Relaxed point defects in In2BeSiN4 (I-4)

Each is one defect in a periodic cell, named by the atoms that it adds and removes. Nearby atoms may have rearranged, and its site needn't be the most stable one. Unless it was free, the lattice is the bulk crystal's, which may come from another functional.

One interstitial In atom (Be10In21N40Si10, charge +2, atomic moments summing to 0.8 μB), loosely relaxed in r2SCAN:
81
Lattice="-4.596 0 -8.645 -4.596 -9.192 0 -9.192 4.596 0" pbc="T T T"
In -13.766 -4.57 -8.56
Si -6.909 -2.351 -8.611
Si -11.491 -2.298 -8.621
Si -16.068 -2.247 -8.583
In -9.209 -0.044 -8.566
N -15.269 -5.748 -7.56
N -10.716 -5.744 -7.595
N -7.752 -3.497 -7.583
N -15.213 -1.097 -7.566
N -12.262 1.139 -7.6
N -7.72 1.143 -7.564
N -12.309 -3.408 -7.53
N -10.67 -1.195 -7.53
N -6.198 -1.348 -7.371
In -4.6 0.02 -7.364
N -16.77 -3.235 -7.322
Be -11.512 -4.579 -6.462
Be -6.878 -4.586 -6.469
In -9.195 -2.351 -6.477
In -13.779 -2.254 -6.465
Be -11.469 -0.021 -6.459
In -9.196 2.287 -6.471
In -9.206 -6.607 -6.409
Be -15.94 -4.545 -6.413
Be -7.049 -0.055 -6.433
In -13.77 2.036 -6.439
N -5.713 0.825 -5.478
N -12.653 -5.446 -5.36
N -10.334 -3.79 -5.354
N -8.122 -0.861 -5.36
N -3.499 -0.839 -5.441
N -10.334 0.834 -5.365
N -7.984 -5.339 -5.323
N -14.854 -3.758 -5.327
N -5.756 -3.817 -5.305
N -12.648 -0.819 -5.339
In -6.865 -6.886 -4.307
Si -13.753 -4.607 -4.298
Si -9.155 -4.559 -4.299
Si -4.59 -4.601 -4.267
In -11.485 -2.299 -4.293
In -6.91 -2.296 -4.305
Si -9.226 -0.032 -4.304
Si -4.632 -0.005 -4.347
In -11.492 2.29 -4.297
In -6.902 2.279 -4.297
N -8.428 -8.025 -3.343
N -9.941 -5.78 -3.317
N -5.415 -1.129 -3.272
N -8.354 1.071 -3.276
N -5.418 -5.703 -3.221
N -12.929 -3.529 -3.152
N -3.766 -3.454 -3.221
N -8.391 -3.437 -3.207
N -10.041 -1.132 -3.211
N -10.027 3.499 -3.181
Be -9.188 -6.896 -2.157
Be -4.638 -6.766 -2.157
In -11.191 -4.583 -2.172
In -2.581 -0.01 -2.188
Be -9.141 2.138 -2.198
In -6.931 -4.597 -2.136
Be -9.175 -2.266 -2.121
Be -4.621 -2.318 -2.142
In -11.5 -0.005 -2.117
In -6.858 -0.005 -2.138
In -13.785 -4.627 -1.28
N -7.822 2.976 -1.275
N -5.949 -7.616 -1.243
N -5.788 -3.119 -1.069
N -7.999 -1.469 -1.063
N -10.337 1.482 -1.053
N -8.089 -6.04 -1.044
N -10.327 -3.082 -0.986
N -12.642 -1.495 -1.028
N -3.459 -1.517 -1.018
N -5.686 1.427 -1.044
Si -6.953 -6.889 -0.003
In -4.635 -4.587 -0.037
In -9.156 -0.009 -0.037
Si -6.832 2.277 -0.01

N in place of one Be atom (Be9In20N41Si10, charge +1), loosely relaxed in r2SCAN:
80
Lattice="-4.596 0 -8.645 -4.596 -9.192 0 -9.192 4.596 0" pbc="T T T"
Si -11.511 -2.332 -8.641
Si -6.902 -2.285 -8.643
In -13.792 0.025 -8.607
In -9.258 -0.048 -8.622
Si -11.573 2.238 -8.537
N -10.742 -5.768 -7.703
N -12.331 -3.522 -7.627
N -16.927 -3.421 -7.577
N -7.73 -3.419 -7.583
N -15.252 -1.184 -7.583
N -6.089 -1.141 -7.569
N -7.753 1.168 -7.639
N -15.297 -5.775 -7.539
N -10.716 -1.237 -7.517
N -12.429 1.188 -7.419
In -9.229 -6.862 -6.536
Be -11.514 -4.651 -6.51
Be -16.077 -4.565 -6.47
Be -6.877 -4.577 -6.513
In -13.732 -2.313 -6.537
In -9.207 -2.323 -6.458
Be -6.924 0.022 -6.508
In -9.197 2.279 -6.49
In -4.645 -2.218 -6.401
Be -11.525 -0.012 -6.437
N -8.025 -5.42 -5.456
N -12.628 -5.465 -5.368
N -14.859 -3.78 -5.415
N -5.737 -3.757 -5.357
N -12.653 -0.858 -5.371
N -8.071 -0.808 -5.4
N -10.333 0.82 -5.387
N -5.748 0.886 -5.393
N -10.323 -3.863 -5.346
N -3.455 -0.71 -5.307
In -6.765 -6.831 -4.45
Si -9.079 -4.589 -4.355
Si -13.766 -4.615 -4.319
In -11.479 -2.326 -4.297
In -6.876 -2.233 -4.315
Si -13.765 0.009 -4.325
Si -9.206 0.001 -4.318
Si -4.638 0.095 -4.305
In -11.49 2.311 -4.339
In -6.905 2.273 -4.263
N -8.303 -7.814 -3.282
N -5.37 -5.73 -3.26
N -8.331 -3.445 -3.276
N -3.765 -3.44 -3.263
N -10.014 -1.143 -3.256
N -10.027 3.469 -3.258
N -9.764 -5.837 -3.213
N -12.922 -3.516 -3.237
N -5.409 -1.04 -3.23
N -8.397 1.128 -3.238
N -8.971 -6.767 -2.42
In -6.817 -4.543 -2.223
Be -13.76 -2.31 -2.174
Be -4.58 -2.258 -2.164
In -11.481 0.01 -2.166
In -2.309 0 -2.179
In -11.48 -4.68 -2.112
Be -9.2 -2.304 -2.15
In -6.953 -0.005 -2.106
Be -9.216 2.291 -2.138
N -8.082 -6.114 -1.366
N -5.761 -7.738 -1.118
N -10.371 -3.161 -1.085
N -5.751 -3.092 -1.084
N -12.613 -1.478 -1.076
N -3.43 -1.449 -1.073
N -10.37 1.478 -1.056
N -8.066 -1.506 -1.034
N -8.055 3.092 -1.024
N -5.98 1.275 -0.831
Si -6.923 -6.963 -0.093
In -9.239 -4.668 -0.04
In -4.589 -4.583 -0.034
Si -11.49 -2.308 -0.006
In -0.008 0 -0.001

N in place of one Be atom (Be9In20N41Si10, charge +3), loosely relaxed in r2SCAN:
80
Lattice="-4.596 0 -8.645 -4.596 -9.192 0 -9.192 4.596 0" pbc="T T T"
In -13.806 -4.537 -8.642
Si -16.091 -2.281 -8.644
Si -6.89 -2.318 -8.63
In -9.183 -0.074 -8.628
In -13.783 0.009 -8.642
In -4.602 0.003 -8.64
N -10.763 -5.769 -7.678
N -12.217 1.18 -7.66
N -15.233 -5.721 -7.586
N -16.925 -3.415 -7.581
N -12.311 -3.449 -7.579
N -7.73 -3.443 -7.565
N -15.251 -1.165 -7.582
N -10.659 -1.191 -7.575
N -6.059 -1.171 -7.569
N -7.768 1.14 -7.604
In -9.232 -6.877 -6.524
Be -11.523 -4.632 -6.485
Be -6.869 -4.596 -6.507
Be -16.09 -4.537 -6.463
In -13.777 -2.282 -6.487
In -9.205 -2.35 -6.451
Be -11.456 0 -6.491
Be -6.919 -0.019 -6.487
In -13.738 2.32 -6.492
In -9.207 2.293 -6.478
N -8.048 -5.467 -5.39
N -12.662 -5.436 -5.375
N -14.917 -3.761 -5.376
N -5.693 -3.762 -5.414
N -12.635 -0.819 -5.412
N -8.073 -0.838 -5.391
N -10.324 0.83 -5.393
N -5.763 0.872 -5.383
N -10.335 -3.889 -5.308
N -3.46 -0.73 -5.311
In -6.881 -2.303 -4.363
In -6.846 -6.876 -4.337
Si -13.791 -4.596 -4.31
Si -9.105 -4.625 -4.308
In -11.488 -2.296 -4.325
Si -13.758 0.006 -4.336
Si -9.208 -0.012 -4.324
Si -4.692 0.02 -4.315
In -11.49 2.296 -4.31
In -6.959 2.277 -4.311
N -5.4 -5.723 -3.264
N -12.958 -3.462 -3.261
N -3.767 -3.461 -3.258
N -10.018 -1.145 -3.261
N -10.024 3.467 -3.253
N -8.351 -3.482 -3.247
N -5.434 -1.117 -3.24
N -8.391 1.123 -3.238
N -8.456 -7.913 -3.105
N -9.932 -5.889 -3.088
N -9.198 -6.887 -2.164
In -6.845 -4.57 -2.206
Be -13.776 -2.286 -2.171
Be -9.198 -2.282 -2.166
Be -4.587 -2.313 -2.165
In -11.481 0 -2.16
In -6.944 -0.037 -2.194
Be -9.208 2.294 -2.157
In -11.518 -4.539 -2.131
In -2.281 -0.049 -2.13
N -8.187 -6.159 -1.237
N -5.613 1.563 -1.223
N -5.782 -7.729 -1.103
N -10.356 -3.103 -1.08
N -5.767 -3.132 -1.074
N -12.626 -1.475 -1.071
N -8.022 -1.471 -1.056
N -3.427 -1.497 -1.072
N -10.353 1.473 -1.056
N -8.01 3.141 -1.097
Si -6.922 -6.991 -0.028
In -4.593 -4.596 -0.02
Si -6.894 -2.313 -0.003
Si -6.877 2.401 -0.018

N in place of one Be atom (Be9In20N41Si10, charge -1), loosely relaxed in r2SCAN:
80
Lattice="-4.596 0 -8.645 -4.596 -9.192 0 -9.192 4.596 0" pbc="T T T"
Si -11.469 -6.984 -8.561
In -13.912 -4.49 -8.487
Si -11.529 2.388 -8.516
N -10.667 -5.783 -7.581
N -16.911 -3.42 -7.587
N -12.326 -3.381 -7.587
N -7.698 -3.442 -7.626
N -15.25 -1.159 -7.623
N -6.049 -1.203 -7.622
N -10.66 -1.144 -7.635
N -12.299 1.141 -7.589
N -7.7 1.083 -7.536
N -15.327 -5.709 -7.431
In -9.151 -2.246 -6.566
In -9.186 -6.909 -6.467
Be -11.505 -4.567 -6.524
Be -6.893 -4.601 -6.524
In -13.818 -2.262 -6.452
Be -6.863 -0.054 -6.484
Be -11.474 -0.011 -6.49
In -13.816 2.249 -6.496
In -9.199 2.265 -6.511
Be -16.115 -4.58 -6.422
N -12.697 -5.407 -5.469
N -8.052 -5.396 -5.464
N -10.308 -3.669 -5.543
N -5.741 -3.797 -5.401
N -14.941 -3.736 -5.374
N -8.034 -0.856 -5.388
N -3.474 -0.902 -5.438
N -12.659 -0.825 -5.378
N -10.306 0.793 -5.394
N -5.703 0.756 -5.433
Si -9.242 -4.561 -4.464
Si -4.569 -0.064 -4.356
In -6.927 2.241 -4.435
In -6.972 -6.88 -4.293
Si -13.784 -4.591 -4.349
Si -4.618 -4.609 -4.316
In -11.486 -2.332 -4.346
In -6.912 -2.338 -4.296
Si -9.167 -0.027 -4.324
In -11.476 2.28 -4.342
N -10.208 -5.617 -3.625
N -8.291 -8.199 -3.347
N -12.956 -3.481 -3.259
N -8.417 -3.502 -3.289
N -3.768 -3.49 -3.268
N -10.014 -1.151 -3.276
N -5.409 -1.196 -3.298
N -8.326 1.097 -3.262
N -9.975 3.435 -3.282
N -5.462 -5.727 -3.24
In -11.384 -4.669 -2.21
Be -13.795 -2.31 -2.177
Be -9.199 -2.303 -2.19
Be -4.597 -2.338 -2.199
In -11.487 -0.022 -2.186
In -2.277 -0.025 -2.204
Be -9.152 2.275 -2.188
In -7.004 -4.649 -2.143
In -6.745 0.069 -2.135
N -9.453 -6.351 -1.258
N -5.777 -7.738 -1.06
N -5.792 -3.168 -1.091
N -10.377 -3.111 -1.089
N -12.637 -1.473 -1.087
N -8.006 -1.481 -1.135
N -3.401 -1.53 -1.117
N -10.326 1.446 -1.109
N -7.982 3.111 -1.061
N -8.074 -6.074 -0.83
N -5.496 1.776 -0.706
In -4.549 -0.055 -0.072
In -9.151 -0.024 -0.065
In -13.763 -4.601 -0.025
In -4.607 -4.61 -0.013
Si -11.507 -2.293 -0.024
Si -6.903 -2.29 -0.041
Si -2.268 -2.331 -0.045

N in place of one Be atom (Be9In20N41Si10, charge -3), loosely relaxed in r2SCAN:
80
Lattice="-4.596 0 -8.645 -4.596 -9.192 0 -9.192 4.596 0" pbc="T T T"
In -9.304 -4.615 -8.633
Si -16.108 -2.29 -8.642
Si -11.524 2.22 -8.624
In -13.748 4.525 -8.563
Si -11.301 -6.943 -8.44
N -15.288 -5.82 -7.588
N -16.868 -3.457 -7.558
N -12.349 -3.467 -7.637
N -7.735 -3.455 -7.598
N -15.281 -1.173 -7.567
N -10.688 -1.166 -7.629
N -6.079 -1.224 -7.561
N -12.389 1.123 -7.55
N -7.643 1.101 -7.486
N -10.482 -5.849 -7.334
In -9.184 -2.226 -6.569
Be -16.053 -4.644 -6.498
Be -11.479 -4.606 -6.5
Be -6.905 -4.605 -6.475
In -13.797 -2.378 -6.537
In -4.627 -2.371 -6.472
Be -11.518 -0.019 -6.512
In -9.148 2.322 -6.532
Be -6.878 -0.037 -6.446
In -9.053 -6.964 -6.324
N -10.328 -3.666 -5.51
N -3.455 -0.932 -5.461
N -12.646 -5.424 -5.382
N -14.93 -3.795 -5.398
N -5.748 -3.799 -5.374
N -12.697 -0.852 -5.406
N -8.062 -0.818 -5.397
N -5.686 0.726 -5.375
N -10.322 0.825 -5.436
N -8.019 -5.368 -5.35
Si -9.185 -4.431 -4.435
In -11.512 -2.303 -4.356
Si -9.208 0.006 -4.351
Si -13.798 -4.607 -4.333
Si -4.619 -4.626 -4.312
In -6.871 -2.281 -4.336
Si -4.53 -0.096 -4.34
In -11.468 2.277 -4.329
In -6.853 2.258 -4.321
In -6.908 -6.894 -4.238
N -8.215 -8.256 -3.378
N -10.176 -5.425 -3.435
N -8.406 -3.298 -3.365
N -3.771 -3.484 -3.27
N -13.016 -3.438 -3.272
N -5.392 -1.185 -3.261
N -10.07 -1.094 -3.286
N -8.379 1.108 -3.271
N -10 3.445 -3.251
N -5.431 -5.728 -3.223
N -9.245 -5.705 -2.373
In -7.122 -4.707 -2.224
Be -9.229 -2.261 -2.207
Be -4.623 -2.332 -2.159
In -6.874 -0.029 -2.19
Be -9.191 2.274 -2.174
Be -4.611 -6.89 -2.126
In -11.584 -4.553 -2.12
In -11.532 -0.016 -2.147
In -2.264 0.014 -2.105
N -5.808 -3.156 -1.117
N -10.42 -3.056 -1.1
N -8.054 -1.493 -1.108
N -3.427 -1.491 -1.061
N -10.366 1.447 -1.074
N -8.037 3.079 -1.064
N -5.663 -7.789 -0.971
N -12.666 -1.455 -1.035
N -5.903 1.312 -0.957
N -7.622 -5.93 -0.63
In -9.278 -4.773 -0.249
Si -6.924 -2.334 -0.034
Si -2.309 -2.33 -0.003
In -9.198 -0.047 -0.023
In -4.556 0.052 -0.034

N in place of one Be atom (Be9In20N41Si10, charge +2, atomic moments summing to 0.8 μB), loosely relaxed in r2SCAN:
80
Lattice="-4.596 0 -8.645 -4.596 -9.192 0 -9.192 4.596 0" pbc="T T T"
Si -11.509 -2.325 -8.642
Si -6.896 -2.295 -8.637
In -9.234 -0.065 -8.617
In -13.799 0.019 -8.614
Si -11.544 2.276 -8.575
In -13.79 4.586 -8.644
N -10.75 -5.766 -7.701
N -15.278 -5.763 -7.555
N -12.326 -3.502 -7.612
N -16.926 -3.423 -7.581
N -7.73 -3.426 -7.577
N -15.255 -1.181 -7.58
N -6.078 -1.15 -7.568
N -7.759 1.16 -7.629
N -10.704 -1.225 -7.531
N -12.373 1.184 -7.486
In -9.229 -6.866 -6.542
Be -16.082 -4.559 -6.47
Be -11.516 -4.644 -6.504
Be -6.874 -4.583 -6.511
In -13.745 -2.302 -6.523
In -9.204 -2.329 -6.458
Be -6.923 0.008 -6.505
In -9.202 2.282 -6.485
In -4.614 -2.238 -6.43
Be -11.508 -0.01 -6.448
N -12.637 -5.455 -5.371
N -8.032 -5.441 -5.435
N -14.877 -3.777 -5.401
N -5.725 -3.758 -5.373
N -12.65 -0.848 -5.379
N -8.072 -0.814 -5.401
N -10.333 0.824 -5.388
N -5.752 0.888 -5.394
N -10.325 -3.87 -5.336
N -3.458 -0.711 -5.301
In -6.777 -6.842 -4.427
Si -13.771 -4.61 -4.314
Si -9.083 -4.593 -4.348
In -11.481 -2.313 -4.303
In -6.879 -2.247 -4.337
Si -13.764 0.008 -4.327
Si -9.208 -0.004 -4.321
Si -4.665 0.071 -4.312
In -11.491 2.304 -4.327
In -6.93 2.269 -4.288
N -5.383 -5.728 -3.256
N -8.338 -3.454 -3.27
N -3.77 -3.447 -3.26
N -10.014 -1.143 -3.256
N -10.026 3.468 -3.257
N -8.358 -7.831 -3.208
N -9.809 -5.851 -3.176
N -12.931 -3.499 -3.244
N -5.417 -1.058 -3.232
N -8.395 1.125 -3.24
N -8.979 -6.76 -2.392
In -6.821 -4.536 -2.226
Be -13.762 -2.303 -2.17
Be -9.198 -2.292 -2.153
Be -4.582 -2.274 -2.165
In -11.481 0.007 -2.166
In -2.293 -0.024 -2.151
In -11.496 -4.63 -2.112
In -6.954 -0.015 -2.128
Be -9.213 2.289 -2.147
N -8.119 -6.129 -1.341
N -5.762 -7.739 -1.114
N -10.365 -3.141 -1.086
N -5.758 -3.103 -1.079
N -12.616 -1.477 -1.074
N -3.431 -1.466 -1.071
N -10.365 1.476 -1.057
N -8.034 3.101 -1.055
N -8.055 -1.494 -1.039
N -5.902 1.326 -0.906
Si -6.911 -6.982 -0.068
In -9.237 -4.619 -0.021
In -4.588 -4.585 -0.032
Si -11.492 -2.301 -0.003

N in place of one Be atom (Be9In20N41Si10, charge -2, atomic moments summing to 0.7 μB), loosely relaxed in r2SCAN:
80
Lattice="-4.596 0 -8.645 -4.596 -9.192 0 -9.192 4.596 0" pbc="T T T"
In -9.255 -4.616 -8.627
Si -16.094 -2.303 -8.643
Si -11.527 2.227 -8.622
In -13.768 4.538 -8.573
Si -11.333 -6.92 -8.472
N -15.292 -5.813 -7.581
N -16.871 -3.461 -7.567
N -12.333 -3.456 -7.618
N -7.719 -3.451 -7.593
N -15.268 -1.181 -7.574
N -10.68 -1.16 -7.62
N -6.08 -1.213 -7.558
N -12.383 1.129 -7.545
N -7.655 1.12 -7.499
N -10.504 -5.829 -7.374
In -9.176 -2.227 -6.567
Be -16.064 -4.64 -6.494
Be -11.471 -4.597 -6.502
Be -6.894 -4.608 -6.479
In -13.786 -2.357 -6.522
In -4.629 -2.361 -6.468
Be -11.515 -0.018 -6.505
Be -6.886 -0.032 -6.454
In -9.177 2.3 -6.524
In -9.069 -6.959 -6.364
N -10.313 -3.671 -5.497
N -12.65 -5.431 -5.398
N -8.016 -5.392 -5.365
N -14.921 -3.795 -5.407
N -5.749 -3.797 -5.368
N -3.464 -0.913 -5.449
N -12.686 -0.848 -5.397
N -8.057 -0.828 -5.382
N -10.324 0.815 -5.414
N -5.694 0.757 -5.368
Si -9.182 -4.473 -4.451
In -11.503 -2.303 -4.351
In -6.921 2.227 -4.377
In -6.892 -6.905 -4.261
Si -13.797 -4.611 -4.339
Si -4.612 -4.621 -4.312
In -6.883 -2.297 -4.314
Si -4.538 -0.077 -4.33
Si -9.207 -0.007 -4.334
In -11.476 2.285 -4.325
N -10.238 -5.493 -3.502
N -8.231 -8.219 -3.368
N -3.77 -3.483 -3.262
N -13.006 -3.445 -3.279
N -8.402 -3.384 -3.32
N -5.399 -1.176 -3.257
N -10.052 -1.119 -3.27
N -8.376 1.104 -3.259
N -9.999 3.448 -3.253
N -5.426 -5.733 -3.229
N -9.322 -5.666 -2.422
In -7.027 -4.68 -2.193
Be -9.219 -2.287 -2.192
Be -4.612 -2.324 -2.155
In -11.517 -0.013 -2.15
In -6.871 -0.022 -2.171
Be -9.196 2.279 -2.166
Be -4.605 -6.895 -2.133
In -11.597 -4.572 -2.119
In -2.271 0.017 -2.118
N -5.785 -3.151 -1.096
N -10.397 -3.108 -1.09
N -8.045 -1.502 -1.101
N -3.422 -1.484 -1.061
N -10.362 1.449 -1.072
N -8.046 3.084 -1.057
N -5.684 -7.768 -0.986
N -12.641 -1.471 -1.048
N -5.886 1.345 -0.967
N -7.695 -5.942 -0.701
In -9.255 -4.723 -0.143
Si -6.91 -2.325 -0.023
Si -2.303 -2.322 -0.004
In -9.191 -0.042 -0.021
In -4.562 0.053 -0.041

N in place of one Si atom (Be10In20N41Si9, charge +1), loosely relaxed in r2SCAN:
80
Lattice="-4.596 0 -8.645 -4.596 -9.192 0 -9.192 4.596 0" pbc="T T T"
In -13.795 -4.612 -8.643
In -9.181 0.002 -8.613
Si -11.512 2.306 -8.617
N -10.647 -5.787 -7.581
N -16.918 -3.426 -7.587
N -12.297 -3.441 -7.609
N -7.727 -3.433 -7.585
N -15.256 -1.165 -7.586
N -10.67 -1.162 -7.577
N -6.071 -1.175 -7.579
N -15.294 -5.759 -7.53
N -12.341 1.192 -7.541
N -7.681 1.16 -7.528
In -9.176 -6.92 -6.458
Be -11.475 -4.603 -6.487
Be -6.894 -4.596 -6.489
Be -16.083 -4.508 -6.485
In -13.768 -2.296 -6.506
In -9.201 -2.307 -6.486
Be -6.895 -0.084 -6.476
Be -11.504 0.01 -6.471
In -9.192 2.298 -6.461
In -4.62 -2.264 -6.439
N -12.632 -5.434 -5.388
N -8.059 -5.425 -5.388
N -14.906 -3.775 -5.404
N -10.32 -3.777 -5.387
N -5.734 -3.77 -5.383
N -12.663 -0.829 -5.388
N -8.067 -0.822 -5.394
N -10.339 0.837 -5.381
N -3.616 -0.717 -5.243
N -5.575 0.721 -5.25
In -6.913 -6.921 -4.356
Si -13.778 -4.605 -4.328
Si -9.184 -4.593 -4.321
Si -4.609 -4.609 -4.322
In -11.489 -2.298 -4.325
In -6.875 -2.271 -4.339
Si -9.2 0.004 -4.321
N -4.601 -0.001 -4.319
In -11.518 2.311 -4.304
In -6.864 2.28 -4.302
N -5.313 -0.97 -3.403
N -3.879 0.977 -3.406
N -5.442 -5.749 -3.265
N -12.964 -3.47 -3.265
N -8.351 -3.453 -3.263
N -3.78 -3.475 -3.253
N -10.015 -1.133 -3.261
N -8.362 1.135 -3.265
N -10.019 3.46 -3.271
N -10.009 -5.723 -3.245
In -11.496 -4.585 -2.158
In -6.902 -4.609 -2.169
Be -13.797 -2.309 -2.179
Be -9.181 -2.286 -2.172
Be -4.511 -2.305 -2.161
In -11.484 -0.012 -2.162
In -6.857 0.03 -2.193
In -2.331 -0.021 -2.208
Be -9.192 2.299 -2.168
Be -9.279 -6.882 -2.146
N -5.789 -7.746 -1.1
N -8.035 -6.117 -1.085
N -10.348 -3.123 -1.066
N -5.758 -3.092 -1.12
N -12.628 -1.483 -1.078
N -3.423 -1.467 -1.064
N -7.997 -1.444 -1.099
N -10.359 1.474 -1.077
N -8.024 3.122 -1.067
N -5.766 1.478 -1.034
Si -6.888 -6.918 0
In -4.597 -4.596 -0.016
Si -11.488 -2.294 -0.007
Si -6.885 -2.285 -0.021
Si -2.295 -2.31 -0.001
In -9.184 0.011 -0.005
In -9.203 4.592 -0.023

N in place of one Si atom (Be10In20N41Si9, charge -1), loosely relaxed in r2SCAN:
80
Lattice="-4.596 0 -8.645 -4.596 -9.192 0 -9.192 4.596 0" pbc="T T T"
Si -11.468 -6.877 -8.593
In -13.816 -4.565 -8.576
In -9.21 -4.623 -8.637
Si -16.096 -2.281 -8.63
In -4.624 0.013 -8.629
Si -11.506 2.309 -8.626
N -16.934 -3.395 -7.558
N -12.3 -3.379 -7.584
N -7.726 -3.44 -7.612
N -6.095 -1.218 -7.622
N -15.249 -1.147 -7.59
N -10.654 -1.147 -7.601
N -12.315 1.132 -7.605
N -15.32 -5.756 -7.508
N -10.637 -5.764 -7.521
N -7.689 1.156 -7.531
In -13.821 2.22 -6.56
Be -11.483 -4.588 -6.462
Be -6.908 -4.601 -6.493
Be -16.127 -4.516 -6.479
In -13.802 -2.281 -6.465
In -9.226 -2.327 -6.526
Be -6.948 -0.129 -6.527
Be -11.49 0.006 -6.49
In -9.182 2.308 -6.45
In -9.218 -6.961 -6.326
N -12.652 -5.405 -5.378
N -8.056 -5.375 -5.385
N -14.946 -3.765 -5.386
N -10.332 -3.758 -5.376
N -5.733 -3.784 -5.4
N -8.115 -0.866 -5.423
N -3.657 -0.852 -5.355
N -12.654 -0.818 -5.385
N -5.676 0.399 -5.43
N -10.346 0.848 -5.379
N -4.9 -0.453 -4.726
In -11.351 -6.923 -4.373
In -6.953 -2.346 -4.357
In -6.944 -6.891 -4.275
Si -13.798 -4.589 -4.322
Si -9.199 -4.587 -4.307
Si -4.604 -4.596 -4.32
In -11.498 -2.299 -4.316
Si -9.194 0.01 -4.335
In -11.534 2.343 -4.308
N -5.375 -1.108 -3.532
N -3.764 -3.47 -3.262
N -10.01 -1.125 -3.264
N -8.327 1.146 -3.3
N -10.031 3.48 -3.256
N -10.02 -5.663 -3.194
N -5.408 -5.707 -3.244
N -12.984 -3.453 -3.247
N -8.377 -3.465 -3.233
N -8.323 -7.859 -3.082
In -6.752 0.063 -2.274
Be -9.173 -2.284 -2.176
Be -4.523 -2.322 -2.197
In -11.494 -0.018 -2.178
In -2.358 0.068 -2.213
Be -9.188 2.31 -2.188
Be -4.615 -6.883 -2.147
Be -9.135 -6.818 -2.093
In -11.508 -4.575 -2.142
In -6.904 -4.613 -2.14
N -7.955 -1.434 -1.154
N -5.744 -3.096 -1.107
N -12.621 -1.468 -1.068
N -3.432 -1.478 -1.107
N -10.357 1.454 -1.105
N -8.041 3.134 -1.05
N -5.755 -7.698 -1.023
N -10.356 -3.1 -1.042
N -5.747 1.521 -1.026
N -8.021 -5.996 -0.94
Si -2.313 -2.322 -0.053
In -9.165 -0.028 -0.08
Si -6.877 -2.268 -0.037
In -4.571 0.023 -0.022

N in place of one Si atom (Be10In20N41Si9, charge -3), loosely relaxed in r2SCAN:
80
Lattice="-4.596 0 -8.645 -4.596 -9.192 0 -9.192 4.596 0" pbc="T T T"
In -9.218 -9.159 -8.601
Si -11.534 2.347 -8.58
In -13.802 0.038 -8.549
N -7.806 1.151 -7.733
N -10.666 -5.753 -7.638
N -15.195 -5.735 -7.622
N -7.703 -3.461 -7.595
N -16.849 -3.427 -7.636
N -12.287 -3.431 -7.583
N -15.256 -1.174 -7.578
N -10.649 -1.17 -7.631
N -6.09 -1.195 -7.626
N -12.342 1.207 -7.532
Be -6.921 0.063 -6.632
In -9.131 -6.935 -6.483
Be -16.011 -4.633 -6.508
Be -11.464 -4.64 -6.505
Be -6.885 -4.599 -6.45
In -13.767 -2.289 -6.483
In -9.166 -2.299 -6.52
Be -11.475 0.04 -6.501
In -9.152 2.29 -6.512
In -4.595 -2.111 -6.367
N -5.875 0.911 -5.79
N -14.812 -3.787 -5.46
N -12.447 3.774 -5.499
N -12.589 -5.463 -5.398
N -8.014 -5.448 -5.376
N -10.287 -3.784 -5.415
N -5.713 -3.722 -5.381
N -12.625 -0.808 -5.416
N -8.057 -0.837 -5.417
N -10.297 0.811 -5.424
Si -13.726 -4.625 -4.374
In -11.468 -2.31 -4.354
Si -9.184 -0.002 -4.361
In -6.77 2.133 -4.398
In -11.471 2.348 -4.378
Si -9.16 -4.616 -4.334
In -6.836 -2.195 -4.293
Si -13.764 0.018 -4.34
In -6.948 -7.097 -4.239
N -10.011 -5.741 -3.27
N -5.351 -5.729 -3.301
N -12.928 -3.474 -3.288
N -8.338 -3.456 -3.284
N -3.74 -3.447 -3.28
N -9.998 -1.141 -3.288
N -5.195 0.231 -3.334
N -8.389 1.141 -3.296
N -9.937 3.447 -3.28
N -5.45 -1.139 -2.981
N -4.243 0.847 -2.738
In -2.267 0.031 -2.287
In -11.502 -4.638 -2.182
In -6.862 -4.643 -2.243
Be -13.772 -2.293 -2.206
Be -9.194 -2.313 -2.18
In -11.464 0.007 -2.205
Be -9.188 2.321 -2.19
Be -9.294 -6.839 -2.067
Be -4.523 -2.309 -2.111
In -7.077 0.081 -2.032
N -5.74 -7.713 -1.083
N -8.024 -6.063 -1.116
N -5.758 -3.154 -1.095
N -10.348 -3.132 -1.119
N -12.582 -1.469 -1.105
N -3.364 -1.521 -1.096
N -10.331 1.437 -1.085
N -8.082 -1.502 -1.023
N -5.874 1.526 -0.997
N -8.059 3.151 -1.037
In -4.607 -0.02 -0.161
Si -6.895 -6.897 -0.041
In -9.155 -4.574 -0.029
In -4.589 -4.627 -0.025
Si -11.461 -2.302 -0.034
Si -6.885 -2.321 -0.022
Si -2.274 -2.329 -0.024
